Relaxed point defects in Li6CdGe3Te2S8 (C2)

Each is one defect in a periodic cell, named by the atoms that it adds and removes. Nearby atoms may have rearranged, and its site needn't be the most stable one. Unless it was free, the lattice is the bulk crystal's, which may come from another functional.

Li in place of one S atom (Cd3Ge9Li19S23Te6, charge -1), relaxed in r2SCAN:
60
Lattice="6.1872 -8.6326 0.0012 6.1872 8.6326 0.0012 -0.0632 0 12.6009" pbc="T T T"
Ge 6.303 -3.074 0.029
S 10.636 -1.372 0.6
S 4.413 1.536 0.567
S 4.541 -4.192 0.883
Li 9.032 0.374 1.097
Li 2.681 -2.619 1.26
Li 2.842 3.26 1.321
Te 6.993 -1.312 1.752
Te 6.938 -7.301 1.938
Te 6.795 4.259 1.957
Li 4.758 0.184 2.518
Li 4.65 5.994 2.622
Li 4.718 -5.858 2.772
Li 5.104 -2.953 2.898
S 9.092 1.364 3.303
S 9.285 -4.225 3.414
S 3.139 -1.498 3.375
Ge 7.392 2.6 3.913
Ge 1.369 -0.232 3.969
Ge 7.424 -3.119 4.073
S 5.594 1.401 4.419
S 5.739 7.185 4.384
Li 3.643 2.737 5.035
Li 9.998 -0.036 5.122
Li 3.443 -3.061 5.273
Cd 5.644 -5.465 5.479
S 1.831 1.195 5.544
S 8.266 -1.626 5.637
S 7.956 3.94 5.618
Cd 6.273 -0.254 6.311
Cd 6.052 5.529 6.335
S 4.232 -1.678 7.044
S 10.483 1.208 7.112
S 4.158 4.01 7.078
Li 2.361 -0.055 7.545
Li 8.558 -2.957 7.616
Li 8.668 2.707 7.649
S 6.578 -4.318 8.009
S 6.635 1.446 8.23
S 6.615 7.192 8.214
Ge 4.875 -3.108 8.657
Ge 10.98 -0.215 8.699
Ge 4.825 2.643 8.71
S 3.113 -4.249 9.322
S 3.07 1.482 9.307
S 9.256 -1.419 9.358
Li 7.582 -5.49 9.864
Li 7.625 0.202 10.038
Li 7.633 5.964 9.984
Te 5.527 -7.249 10.692
Te 5.487 -1.517 10.671
Te 5.493 4.288 10.651
Li 9.563 -2.622 11.4
Li 3.382 0.289 11.362
Li 9.661 3.3 11.474
S 7.989 1.624 11.936
S 7.918 -4.327 11.991
S 1.774 -1.421 11.999
Ge 6.152 2.639 12.575
Ge 6.182 8.358 12.59

Li in place of one S atom (Cd3Ge9Li19S23Te6, charge -3), loosely relaxed in r2SCAN:
60
Lattice="6.1872 -8.6326 0.0012 6.1872 8.6326 0.0012 -0.0632 0 12.6009" pbc="T T T"
Ge 6.094 2.523 0.369
S 10.588 -1.485 0.571
S 4.005 1.199 0.651
Te 6.039 -6.447 1.011
Li 2.561 3.099 1.062
Li 3.045 -0.946 1.285
Li 8.772 -0.105 1.296
Li 9.409 2.579 1.291
Te 6.569 -1.594 1.898
Te 7.699 4.628 2.09
Li 5.004 5.846 2.573
Li 4.759 0.449 2.749
S 9.199 -4.278 3.195
S 9.226 1.332 3.363
Li 5.347 -6.57 3.533
S 3.093 -0.969 3.631
Ge 7.419 -3.124 3.795
Ge 1.144 0.177 3.897
Ge 7.69 2.859 3.936
S 5.627 -4.346 4.388
S 5.79 1.738 4.404
S 5.682 7.15 4.454
Li 3.669 -2.907 4.909
Li 9.876 -0.325 5.013
Li 3.642 2.853 5.03
S 8.004 -1.774 5.5
S 8.304 4.035 5.738
S 1.918 1.355 5.798
Cd 6.174 -0.097 6.202
Cd 6.26 5.509 6.227
Cd 6.212 -5.819 6.447
S 10.404 1.194 6.841
S 4.272 -1.647 6.982
S 4.308 4.064 7.033
Li 8.65 -3.018 7.501
Li 2.476 -0.067 7.567
Li 8.679 2.736 7.663
S 6.711 7.204 8.117
S 6.705 1.433 8.221
S 6.651 -4.181 8.302
Ge 11.061 -0.211 8.461
Ge 4.858 -2.913 8.727
Ge 4.916 2.708 8.72
S 9.284 -1.35 9.093
S 3.11 1.558 9.237
S 3.072 -4.112 9.256
Li 7.515 6.006 10.021
Li 7.719 -5.479 10.072
Li 7.656 0.166 10.124
Te 5.469 -7.263 10.375
Te 5.447 -1.399 10.71
Te 5.602 4.174 10.704
Li 9.379 2.872 10.932
Li 9.777 -2.524 11.144
Li 3.245 0.27 11.239
S 8.127 -4.014 11.859
S 1.562 -1.347 12.042
S 8.044 1.398 12.158
Ge 6.02 -3.514 12.483
Ge 12.13 -0.153 12.498

Li in place of one S atom (Cd3Ge9Li19S23Te6, charge +2, atomic moments summing to 0.6 μB), loosely relaxed in r2SCAN:
60
Lattice="6.1872 -8.6326 0.0012 6.1872 8.6326 0.0012 -0.0632 0 12.6009" pbc="T T T"
Ge 6.421 -3.372 0.124
Ge 6.174 8.46 0.069
S 4.579 1.46 0.603
S 10.59 -1.297 0.653
Li 8.913 0.32 1.239
Li 2.993 3.176 1.329
Li 2.511 -2.209 1.436
Te 6.92 4.285 1.901
Te 6.906 -7.131 1.951
Te 6.804 -1.568 1.987
Li 4.744 6.027 2.627
Li 4.77 0.288 2.674
Li 4.771 -5.724 2.95
S 9.313 -4.222 3.413
S 9.17 1.453 3.357
S 3.078 -1.221 3.455
Ge 7.462 2.698 3.927
Ge 7.554 -3.065 3.997
Ge 1.293 -0.068 4.001
S 5.656 7.364 4.413
S 5.687 -4.2 4.482
S 5.677 1.516 4.505
Li 3.752 -2.861 5.096
Li 9.871 -0.03 5.135
Li 3.713 2.826 5.125
S 8.079 4.213 5.448
S 8.139 -1.679 5.647
S 1.897 1.274 5.667
Cd 6.105 5.645 6.258
Cd 6.175 -5.857 6.388
Cd 6.192 -0.213 6.379
S 4.26 4.11 7.116
S 4.239 -1.697 7.186
S 10.385 1.307 7.164
Li 8.468 2.97 7.352
Li 2.449 -0.06 7.621
Li 8.662 -2.89 7.693
S 6.637 7.274 8.229
S 6.698 -4.246 8.307
S 6.736 1.484 8.292
Ge 11.079 -0.125 8.742
Ge 4.913 2.724 8.736
Ge 4.837 -3.148 8.765
S 3.191 1.503 9.299
S 9.223 4.287 9.309
S 9.234 -1.153 9.37
Li 9.011 1.702 9.5
Li 7.786 -5.51 10.027
Li 7.653 6.028 10.023
Li 7.208 0.002 10.218
Te 5.588 -7.124 10.726
Te 5.533 4.343 10.684
Te 5.269 -1.756 10.94
Li 9.631 -2.434 11.374
Li 3.31 0.441 11.428
Li 9.594 3.407 11.528
S 8.037 1.577 11.913
S 8.213 -4.287 12.029
S 1.706 -1.285 12.026
Ge 6.211 2.67 12.555

Li in place of one Te atom (Cd3Ge9Li19S24Te5, charge +1), loosely relaxed in r2SCAN:
60
Lattice="6.1872 -8.6326 0.0012 6.1872 8.6326 0.0012 -0.0632 0 12.6009" pbc="T T T"
S 4.37 1.521 0.531
Ge 6.331 8.221 0.517
S 4.642 -4.46 0.657
S 10.617 -1.552 0.748
Li 3.596 3.813 0.929
Li 2.884 -2.765 1.168
Li 9.027 0.215 1.302
Li 6.899 -5.256 1.908
Te 6.764 -1.403 1.919
Te 6.805 4.181 1.938
Li 4.549 0.224 2.547
Li 4.567 5.837 2.75
Li 3.928 -5.042 2.85
S 8.962 -4.389 3.192
S 2.964 -1.482 3.182
S 9.216 1.459 3.391
Ge 1.088 -0.358 3.49
Ge 7.382 -3.005 3.895
Ge 7.403 2.579 3.941
S 5.617 -4.3 4.344
S 5.593 1.388 4.409
S 5.56 7.148 4.381
Li 3.602 2.727 4.964
Li 3.632 -2.935 5.051
S 1.722 1.122 5.117
Li 9.901 -0.088 5.154
S 8.065 4.011 5.537
S 8.088 -1.745 5.571
Cd 6.136 -6.04 6.244
Cd 6.151 -0.233 6.344
Cd 6.175 5.559 6.346
S 4.219 -1.74 7.048
S 4.228 4.017 6.989
S 10.455 1.158 7.211
Li 2.371 -0.057 7.332
Li 8.636 -3.036 7.6
Li 8.627 2.768 7.603
S 6.647 -4.358 8.17
S 6.656 1.445 8.207
S 6.721 7.222 8.22
Ge 4.846 -3.153 8.675
Ge 4.825 2.641 8.653
Ge 11.11 -0.242 8.851
S 3.051 1.464 9.165
S 3.099 -4.29 9.326
S 9.318 -1.432 9.304
Li 7.578 -5.618 10.03
Li 7.681 0.186 10
Li 7.682 6.003 10.055
Te 5.488 -1.504 10.637
Te 5.542 4.225 10.643
Te 5.597 -7.398 10.96
Li 3.27 0.295 11.306
Li 9.613 -2.589 11.364
Li 9.665 3.056 11.356
S 7.981 1.414 12.038
S 7.916 -4.311 12.079
S 1.779 -1.454 12.152
Ge 6.167 -3.074 12.578
Ge 6.177 2.525 12.555

Li in place of one Te atom (Cd3Ge9Li19S24Te5, charge +3), loosely relaxed in r2SCAN:
60
Lattice="6.1872 -8.6326 0.0012 6.1872 8.6326 0.0012 -0.0632 0 12.6009" pbc="T T T"
Ge 6.093 -3.09 0.036
S 4.334 -4.268 0.607
S 10.52 -1.48 0.58
S 4.325 1.524 0.58
Li 3.632 3.836 0.914
Li 8.908 0.306 1.246
Li 2.629 -2.675 1.268
Te 6.755 -1.412 1.94
Te 6.793 4.17 1.923
Li 7.222 -5.218 2.024
Li 4.645 0.307 2.602
Li 4.811 5.944 2.661
Li 4.086 -5.137 2.76
S 9.199 -4.252 3.223
S 3.07 -1.422 3.342
S 9.243 1.455 3.321
Ge 7.494 -2.995 3.885
Ge 7.457 2.579 3.926
S 5.825 -4.467 4.247
Ge 1.447 -0.543 4.398
S 5.661 1.409 4.444
S 5.695 7.19 4.506
Li 9.841 -0.108 5.033
Li 3.785 2.823 4.971
Li 3.869 -3.106 5.067
S 8.141 4.017 5.502
S 8.102 -1.74 5.585
S 1.939 1.189 5.561
Cd 6.109 -5.987 6.362
Cd 6.158 -0.239 6.365
Cd 6.211 5.376 6.448
S 4.235 -1.778 7.036
S 10.37 1.134 6.996
S 4.196 4.006 7.041
Li 8.584 -3.068 7.562
Li 2.497 -0.144 7.635
Li 8.597 2.754 7.558
S 6.633 -4.358 8.246
S 6.636 1.464 8.21
S 6.67 7.203 8.19
Ge 10.988 -0.288 8.584
Ge 4.825 -3.142 8.712
Ge 4.812 2.63 8.691
S 9.251 -1.444 9.219
S 3.067 -4.309 9.275
S 3.039 1.492 9.264
Li 7.651 0.195 9.957
Li 7.638 5.92 10.004
Li 7.624 -5.573 10.086
Te 5.404 -7.279 10.591
Te 5.505 -1.503 10.652
Te 5.453 4.241 10.68
Li 9.33 -2.707 11.281
Li 3.375 0.339 11.306
Li 9.449 3.169 11.374
S 7.905 1.412 11.983
S 1.696 -1.327 12.061
Ge 5.892 8.022 12.106
S 7.74 -4.447 12.246
Ge 6.121 2.512 12.552

Li in place of one Te atom (Cd3Ge9Li19S24Te5, charge -1), loosely relaxed in r2SCAN:
60
Lattice="6.1872 -8.6326 0.0012 6.1872 8.6326 0.0012 -0.0632 0 12.6009" pbc="T T T"
Ge 6.116 -3.267 0.033
Ge 6.122 2.64 0.031
Ge 6.142 8.459 0.372
S 4.31 -4.356 0.601
S 10.485 -1.677 0.583
S 4.254 1.617 0.652
Li 3.718 4.499 0.854
Li 8.93 0.093 1.203
Li 2.781 -2.495 1.322
Li 2.027 2.473 1.597
Te 6.735 -1.562 1.906
Te 6.766 4.295 1.968
Li 4.601 -5.586 2.611
Li 4.644 0.189 2.583
Li 4.588 6.096 2.797
S 9.108 -4.399 3.21
S 9.178 1.412 3.267
S 3.026 -1.304 3.378
Ge 1.281 0.169 3.656
Ge 7.386 -3.164 3.867
Ge 7.456 2.635 3.886
S 5.619 -4.387 4.407
S 5.653 1.43 4.383
S 5.717 7.334 4.376
Li 3.65 -2.947 4.982
Li 9.907 -0.149 5.005
Li 3.67 2.748 5.08
S 8.065 -1.795 5.492
S 8.078 4.017 5.527
S 1.992 1.171 5.688
Cd 6.168 5.653 6.198
Cd 6.232 -6.071 6.344
Cd 6.142 -0.249 6.278
S 10.36 1.167 6.977
S 4.262 4.059 7.042
S 4.221 -1.74 7.061
Li 8.583 -3.061 7.523
Li 2.392 -0.13 7.62
Li 8.601 2.77 7.557
S 6.625 -4.336 8.235
S 6.628 1.438 8.192
S 6.588 7.193 8.222
Ge 4.811 -3.138 8.697
Ge 10.966 -0.193 8.661
Ge 4.82 2.652 8.685
S 9.159 -1.384 9.136
S 3.007 -4.236 9.271
S 3.094 1.47 9.339
Li 7.593 0.208 10.002
Li 7.465 -5.71 10.05
Li 7.615 6.073 10.101
Te 5.351 -7.379 10.687
Te 5.509 -1.577 10.706
Te 5.478 4.275 10.654
Li 9.43 -2.551 11.195
Li 9.51 3.075 11.291
Li 3.308 0.224 11.438
S 1.656 -1.376 12.124
S 7.8 1.445 12.06
S 7.814 -4.522 12.17

Li in place of one Te atom (Cd3Ge9Li19S24Te5, charge -3), loosely relaxed in r2SCAN:
60
Lattice="6.1872 -8.6326 0.0012 6.1872 8.6326 0.0012 -0.0632 0 12.6009" pbc="T T T"
Ge 6.201 8.526 0.311
S 10.574 -1.473 0.569
S 4.611 1.288 0.586
S 4.558 -4.609 0.71
Li 6.461 -6.148 0.788
Li 2.989 -2.545 1.215
Li 8.915 0.129 1.233
Li 3.436 3.212 1.463
Te 6.819 4.248 1.899
Te 6.812 -1.6 1.96
Li 4.62 6.054 2.633
Li 4.767 0.075 2.661
Li 4.364 -5.364 2.88
S 2.96 -1.285 3.291
S 9.149 1.412 3.333
S 9.26 -4.24 3.509
Ge 1.162 0.161 3.596
Ge 7.42 2.646 3.889
Ge 7.449 -3.063 3.952
S 5.66 7.271 4.341
S 5.582 1.511 4.416
S 5.673 -4.307 4.521
Li 3.657 -2.89 4.895
Li 9.884 -0.181 5.038
Li 3.598 2.769 5.186
S 8.103 4.055 5.489
S 8.044 -1.689 5.638
S 1.896 1.18 5.65
Cd 6.17 5.652 6.169
Cd 6.08 -0.192 6.305
Cd 6.241 -5.978 6.469
S 4.14 -1.704 6.912
S 10.367 1.145 7.007
S 4.276 4.139 7.054
Li 8.592 -2.982 7.606
Li 2.397 -0.104 7.56
Li 8.67 2.855 7.56
S 6.681 1.543 8.118
S 6.616 7.183 8.2
S 6.605 -4.179 8.307
Ge 4.792 -2.889 8.721
Ge 10.978 -0.237 8.683
Ge 4.852 2.706 8.664
S 3.023 1.624 9.173
S 3.068 -4.168 9.266
S 9.241 -1.448 9.326
Li 7.532 0.162 9.949
Li 7.571 -5.536 10.072
Li 7.664 6.084 10.092
Te 5.212 -1.143 10.485
Te 5.5 -7.32 10.566
Te 5.582 4.228 10.675
Li 3.118 0.444 11.33
Li 9.688 3.149 11.303
Li 9.529 -2.863 11.468
S 8.049 1.457 11.949
S 1.684 -1.358 12.119
S 8.153 -4.971 12.31
Ge 6.311 -3.357 12.398
Ge 6.247 2.517 12.57

Li in place of one Te atom (Cd3Ge9Li19S24Te5, charge +2, atomic moments summing to 0.6 μB), relaxed in r2SCAN:
60
Lattice="6.1872 -8.6326 0.0012 6.1872 8.6326 0.0012 -0.0632 0 12.6009" pbc="T T T"
Ge 6.158 8.313 0.043
S 4.532 -4.39 0.605
S 10.571 -1.52 0.616
S 4.385 1.52 0.556
Li 3.574 3.781 0.898
Li 2.747 -2.721 1.173
Li 8.977 0.207 1.24
Li 6.92 -5.199 1.814
Te 6.733 -1.401 1.927
Te 6.815 4.199 1.931
Li 4.595 0.304 2.589
Li 4.701 5.913 2.65
Li 4 -5.134 2.772
S 9.072 -4.344 3.176
S 3.024 -1.432 3.325
S 9.212 1.43 3.325
Ge 7.428 -3.032 3.859
Ge 7.432 2.571 3.914
S 5.714 -4.429 4.271
Ge 1.388 -0.546 4.357
S 5.627 1.405 4.435
S 5.647 7.159 4.496
Li 3.733 2.812 4.966
Li 3.794 -3.081 5.081
Li 9.833 -0.102 5.063
S 8.086 -1.763 5.542
S 1.872 1.187 5.533
S 8.108 3.993 5.517
Cd 6.04 -5.979 6.354
Cd 6.167 -0.239 6.352
Cd 6.193 5.383 6.468
S 4.218 -1.745 7.026
S 10.363 1.117 7.047
S 4.191 3.979 7.043
Li 8.608 -3.049 7.554
Li 2.471 -0.115 7.632
Li 8.608 2.748 7.588
S 6.63 -4.318 8.193
S 6.644 1.441 8.216
S 6.682 7.203 8.174
Ge 4.819 -3.125 8.689
Ge 11.029 -0.267 8.686
Ge 4.823 2.621 8.714
S 9.268 -1.454 9.216
S 3.059 -4.271 9.278
S 3.048 1.488 9.289
Li 7.57 -5.578 10.033
Li 7.695 0.188 9.982
Li 7.638 5.989 10.019
Te 5.487 -1.463 10.626
Te 5.476 -7.331 10.653
Te 5.518 4.247 10.667
Li 9.513 -2.617 11.296
Li 9.596 3.103 11.314
Li 3.31 0.286 11.352
S 7.975 1.429 12.007
S 7.847 -4.327 12.101
S 1.734 -1.406 12.06
Ge 6.106 -3.055 12.569
Ge 6.179 2.53 12.551

Li in place of one Ge atom (Cd3Ge8Li19S24Te6, charge -3), loosely relaxed in r2SCAN:
60
Lattice="6.1872 -8.6326 0.0012 6.1872 8.6326 0.0012 -0.0632 0 12.6009" pbc="T T T"
Ge 6.187 2.533 0.002
Ge 6.188 8.477 0
S 4.184 -4.466 0.606
S 10.59 -1.294 0.578
S 4.428 1.404 0.614
Li 2.872 -2.671 1.169
Li 2.872 3.212 1.24
Li 8.854 0.282 1.345
Te 6.8 -7.132 1.947
Te 6.83 -1.542 1.917
Te 6.731 4.253 1.927
Li 4.574 -5.474 2.568
Li 4.841 0.138 2.619
Li 4.613 6 2.556
S 3.02 -1.346 3.277
S 9.24 -4.221 3.418
S 9.191 1.521 3.429
Ge 1.272 -0.149 3.839
Ge 7.457 -2.987 3.87
Ge 7.421 2.705 3.914
S 5.671 -4.276 4.395
S 5.65 7.254 4.367
S 5.609 1.523 4.454
Li 3.711 -2.962 4.945
Li 9.839 -0.119 5.079
Li 3.649 2.822 5.081
S 8.063 4.119 5.538
S 1.874 1.178 5.556
S 8.097 -1.715 5.651
Cd 6.156 -5.887 6.304
Cd 6.156 -0.207 6.302
Cd 6.157 5.639 6.304
S 4.215 -1.715 6.954
S 10.436 1.178 7.049
S 4.25 4.118 7.064
Li 2.473 -0.118 7.525
Li 8.663 2.824 7.523
Li 8.602 -2.963 7.658
S 6.703 1.525 8.15
S 6.64 -4.271 8.21
S 6.664 7.256 8.239
Ge 4.855 -2.984 8.736
Ge 4.889 2.705 8.688
Ge 11.039 -0.149 8.765
S 3.072 -4.218 9.186
S 3.118 1.525 9.175
S 9.291 -1.345 9.326
Li 7.734 -5.472 10.036
Li 7.47 0.138 9.983
Li 7.698 6.001 10.048
Te 5.509 -7.131 10.655
Te 5.479 -1.543 10.678
Te 5.58 4.252 10.675
Li 3.458 0.284 11.257
Li 9.442 -2.671 11.43
Li 9.436 3.21 11.362
S 8.13 -4.462 11.996
S 1.723 -1.291 12.023
S 7.881 1.403 11.99
Li 6.125 -3.529 12.599

Li in place of one Ge atom (Cd3Ge8Li19S24Te6, charge -2, atomic moments summing to 0.6 μB), loosely relaxed in r2SCAN:
60
Lattice="6.1872 -8.6326 0.0012 6.1872 8.6326 0.0012 -0.0632 0 12.6009" pbc="T T T"
Ge 6.23 2.541 0.017
Li 6.457 -3.566 0.173
S 4.177 -4.026 0.257
S 10.554 -1.294 0.576
S 4.507 1.366 0.645
Li 2.725 -2.477 1.21
Li 2.935 3.149 1.259
Li 8.869 0.267 1.387
Te 6.805 -7.118 1.908
Te 6.773 4.287 1.919
Te 6.873 -1.517 1.962
Li 4.594 -5.249 2.34
Li 4.617 5.998 2.548
Li 4.866 0.146 2.68
S 3.003 -1.295 3.314
S 9.29 1.657 3.344
S 9.26 -4.248 3.416
Ge 7.498 -2.998 3.888
Ge 1.228 -0.124 3.867
Ge 7.471 2.742 3.914
S 5.66 -4.243 4.338
S 5.634 7.248 4.369
S 5.691 1.52 4.48
Li 3.712 -2.925 4.996
Li 9.836 -0.083 4.992
Li 3.68 2.793 5.085
S 1.835 1.212 5.563
S 8.075 4.127 5.563
S 8.142 -1.728 5.652
Cd 6.076 -5.885 6.254
Cd 6.221 -0.219 6.328
Cd 6.137 5.622 6.313
S 4.245 -1.681 7.014
S 10.385 1.151 7.023
S 4.267 4.055 7.089
Li 2.428 -0.115 7.522
Li 8.588 2.731 7.497
Li 8.618 -3.006 7.651
S 6.61 -4.289 8.188
S 6.615 7.253 8.238
S 6.692 1.413 8.267
Ge 4.796 -3.07 8.712
Ge 10.976 -0.174 8.739
Ge 4.892 2.652 8.725
S 9.174 4.374 9.099
S 3.125 1.466 9.205
S 9.254 -1.395 9.342
Li 7.729 -5.52 9.992
Li 7.691 6.008 10.033
Li 7.461 0.042 10.147
Te 5.485 -7.13 10.614
Te 5.609 4.235 10.685
Te 5.285 -1.767 10.86
Li 9.421 3.205 11.222
Li 3.371 0.35 11.334
Li 9.507 -2.744 11.435
S 8.211 -4.575 11.974
S 1.666 -1.268 12.002
S 7.96 1.433 12.044
Ge 6.068 8.486 12.58

Cd in place of one S atom (Cd4Ge9Li18S23Te6, charge +2), loosely relaxed in r2SCAN:
60
Lattice="6.1872 -8.6326 0.0012 6.1872 8.6326 0.0012 -0.0632 0 12.6009" pbc="T T T"
Ge 6.21 8.377 0.122
S 10.58 -1.343 0.636
S 4.664 1.517 0.584
Li 8.796 0.191 1.272
Li 2.921 3.172 1.264
Li 2.713 -2.269 1.463
Te 6.56 -1.707 1.887
Te 6.875 -7.157 1.966
Te 6.94 4.376 1.957
Li 4.727 0.346 2.685
Li 4.68 6.027 2.659
Li 4.688 -5.746 2.862
S 9.107 1.425 3.342
S 9.226 -4.241 3.366
S 3.056 -1.185 3.49
Ge 7.432 -3.112 3.912
Ge 7.433 2.706 3.929
Ge 1.249 -0.073 4.031
S 5.61 7.36 4.444
S 5.605 -4.284 4.465
S 5.634 1.559 4.518
Li 3.743 -2.866 5.072
Li 9.81 -0.036 5.138
Li 3.654 2.861 5.121
S 8.05 -1.7 5.542
S 8.092 4.206 5.455
S 1.857 1.284 5.683
Cd 6.115 5.627 6.25
Cd 6.12 -5.877 6.396
Cd 6.183 -0.174 6.361
S 4.228 -1.676 7.136
S 4.273 4.111 7.119
S 10.359 1.273 7.217
Li 8.472 3.008 7.381
Li 8.641 -2.886 7.603
Li 2.462 -0.029 7.625
S 6.677 7.242 8.208
S 6.7 -4.231 8.267
S 6.786 1.509 8.3
Ge 11.082 -0.216 8.737
Ge 4.947 2.735 8.743
Ge 4.915 -3.026 8.755
S 3.231 1.515 9.314
S 3.15 -4.27 9.404
S 9.256 -1.245 9.374
Li 9.149 1.825 9.498
Li 7.85 -5.449 9.979
Li 7.682 6.053 10.067
Li 7.386 0.075 10.218
Te 5.741 -7.251 10.681
Te 5.553 4.387 10.679
Te 5.4 -1.582 10.842
Li 9.511 -2.562 11.421
Li 3.386 0.402 11.43
Cd 3.92 -5.154 11.805
S 7.957 -4.325 12.046
S 8.171 1.712 11.985
S 1.775 -1.333 12.099
Ge 5.97 -3.526 12.589
Ge 6.269 2.786 12.589

Cd in place of one S atom (Cd4Ge9Li18S23Te6, charge +4), loosely relaxed in r2SCAN:
60
Lattice="6.1872 -8.6326 0.0012 6.1872 8.6326 0.0012 -0.0632 0 12.6009" pbc="T T T"
Ge 6.171 8.376 0.015
S 4.397 1.384 0.467
S 4.345 -4.223 0.573
S 10.573 -1.356 0.644
Li 2.811 3.089 1.054
Li 2.732 -2.545 1.186
Li 9.048 0.393 1.223
Te 6.666 -1.35 1.731
Te 6.87 4.23 1.838
Te 6.835 -7.188 1.925
Li 4.525 -5.745 2.346
Li 4.966 6.01 2.529
Li 4.491 0.333 2.554
S 3.155 4.393 3.141
S 3.022 -1.372 3.263
Ge 8.069 -2.58 3.39
S 9.192 1.443 3.37
Ge 1.257 -0.199 3.829
Ge 7.452 2.689 3.836
S 5.602 1.511 4.26
S 5.692 7.221 4.437
Li 3.736 2.842 5.007
Li 2.961 -2.738 5.102
Li 10.123 0.074 5.064
S 8.163 -1.63 5.41
S 2.01 1.168 5.467
S 8.013 3.955 5.589
Cd 6.277 -3.128 5.964
Cd 6.092 0.169 6.267
Cd 6.129 5.528 6.364
Cd 6.367 -6.736 6.903
S 4.354 -1.827 6.911
S 4.217 4.003 7.013
S 10.273 1.07 7.206
Li 2.483 -0.182 7.466
Li 8.552 2.752 7.6
Li 8.81 -3.092 7.756
S 6.574 -4.392 8.083
S 6.635 7.261 8.188
S 6.628 1.457 8.291
Ge 4.794 2.664 8.707
Ge 4.73 -3.15 8.799
Ge 10.955 -0.322 8.832
S 3.026 1.429 9.131
S 9.144 4.372 9.262
S 9.215 -1.502 9.38
Li 7.645 -5.692 10.042
Li 7.648 0.157 10.013
Li 7.521 5.996 10.027
Te 5.466 -1.481 10.601
Te 5.42 -7.253 10.693
Te 5.433 4.243 10.675
Li 3.25 0.273 11.241
Li 9.447 3.148 11.365
Li 9.553 -2.604 11.458
S 7.891 -4.284 11.925
S 1.683 -1.373 11.998
S 7.892 1.403 11.979
Ge 6.078 -3.229 12.463
Ge 6.115 2.537 12.539

Cd in place of one S atom (Cd4Ge9Li18S23Te6, charge -2), loosely relaxed in r2SCAN:
60
Lattice="6.1872 -8.6326 0.0012 6.1872 8.6326 0.0012 -0.0632 0 12.6009" pbc="T T T"
Ge 0.11 -0.108 0.058
S 4.49 -4.204 0.457
S 10.712 -1.296 0.572
S 4.495 1.487 0.641
Li 9.088 0.386 1.078
Li 2.804 3.192 1.253
Li 2.971 -2.602 1.356
Te 7.139 -1.382 1.67
Te 6.715 -6.98 1.888
Te 6.888 4.326 1.898
Li 4.389 -5.683 2.34
Li 4.908 -0.089 2.559
Li 4.762 6.086 2.608
S 9.04 1.439 3.299
S 3.26 4.422 3.281
S 3.819 -2.051 3.474
Ge 7.586 -3.067 3.808
Ge 1.475 -0.239 3.791
Ge 7.313 2.663 3.881
S 5.508 1.447 4.336
S 5.635 7.279 4.431
Cd 5.146 -3.905 4.467
Li 3.555 2.784 5.008
Li 9.922 -0.047 5.051
Li 2.754 -2.627 5.393
S 8.198 -1.608 5.539
S 1.817 1.24 5.593
S 7.806 3.961 5.636
Cd 5.889 -5.995 5.931
Cd 6.186 -0.233 6.159
Cd 5.85 5.588 6.253
S 4.207 -1.646 7.041
S 10.321 1.135 7.133
S 4.068 4.016 7.099
Li 8.501 -2.899 7.558
Li 2.342 0.009 7.57
Li 8.574 2.767 7.616
S 6.559 -4.283 8.075
S 6.589 1.445 8.156
S 6.615 7.167 8.209
Ge 4.833 -3.053 8.661
Ge 11.003 -0.244 8.72
Ge 4.808 2.655 8.705
S 3.026 -4.164 9.24
S 9.264 -1.429 9.35
S 3.081 1.485 9.365
Li 7.616 -5.472 9.868
Li 7.636 0.229 9.96
Li 7.65 6.081 10.107
Te 5.555 -7.229 10.613
Te 5.539 -1.467 10.625
Te 5.516 4.284 10.659
Li 9.651 3.235 11.239
Li 9.614 -2.564 11.422
Li 3.466 0.302 11.413
S 8.005 -4.286 11.901
S 8 1.609 11.903
S 1.831 -1.306 12.147
Ge 6.266 -3.106 12.539
Ge 6.179 2.636 12.59

Cd in place of one S atom (Cd4Ge9Li18S23Te6, charge -4), loosely relaxed in r2SCAN:
60
Lattice="6.1872 -8.6326 0.0012 6.1872 8.6326 0.0012 -0.0632 0 12.6009" pbc="T T T"
Ge 6.223 -3.159 0.007
Ge 6.185 -8.621 0.255
S 10.504 -1.333 0.435
S 4.619 1.442 0.548
S 4.477 -4.358 0.589
Li 3.368 3.461 0.698
Li 2.96 -2.473 1.291
Li 8.879 0.134 1.322
Te 6.679 -1.533 1.942
Te 7.125 4.22 1.914
Li 5.177 6.11 2.157
Li 4.985 -5.624 2.646
Li 4.584 0.235 2.577
Te 1.627 2.165 2.612
S 9.269 1.482 3.34
Cd 3.514 4.433 3.355
S 3.028 -1.338 3.501
Ge 7.515 2.668 3.949
Ge 1.313 -0.006 4.006
Ge 7.267 -3.223 4.055
S 5.622 7.317 4.129
S 5.695 1.43 4.337
S 5.242 -4.254 4.586
Li 9.759 -0.229 4.949
Li 3.526 2.191 5.111
Li 3.443 -2.921 5.229
S 7.804 -1.499 5.523
S 7.925 4.017 5.683
S 1.73 0.972 6.018
S 3.748 4.288 6.007
Cd 5.866 5.568 6.046
Cd 6.014 -5.965 6.282
Cd 6.051 -0.061 6.48
S 10.293 1.067 6.948
S 4.1 -1.63 7.165
Li 8.504 -2.903 7.277
Li 8.539 2.678 7.653
Li 2.275 -0.224 7.974
S 6.592 -4.231 8.141
S 6.471 6.972 8.152
S 6.621 1.439 8.364
Ge 10.943 -0.287 8.627
Ge 4.724 2.883 8.581
Ge 4.796 -3.058 8.728
S 9.198 -1.517 9.166
S 3.035 -4.236 9.303
S 3.06 1.504 9.404
Li 7.524 -5.599 9.888
Li 7.645 0.11 10.023
Li 7.566 6.012 10.179
Te 5.492 -7.324 10.491
Te 5.451 -1.484 10.711
Te 5.583 4.253 10.859
Li 9.613 -2.588 11.271
Li 9.702 3.092 11.289
Li 3.306 0.297 11.418
S 7.909 -4.229 11.82
S 8.121 1.415 11.997
S 1.718 -1.335 12.147
Ge 6.352 2.56 12.585
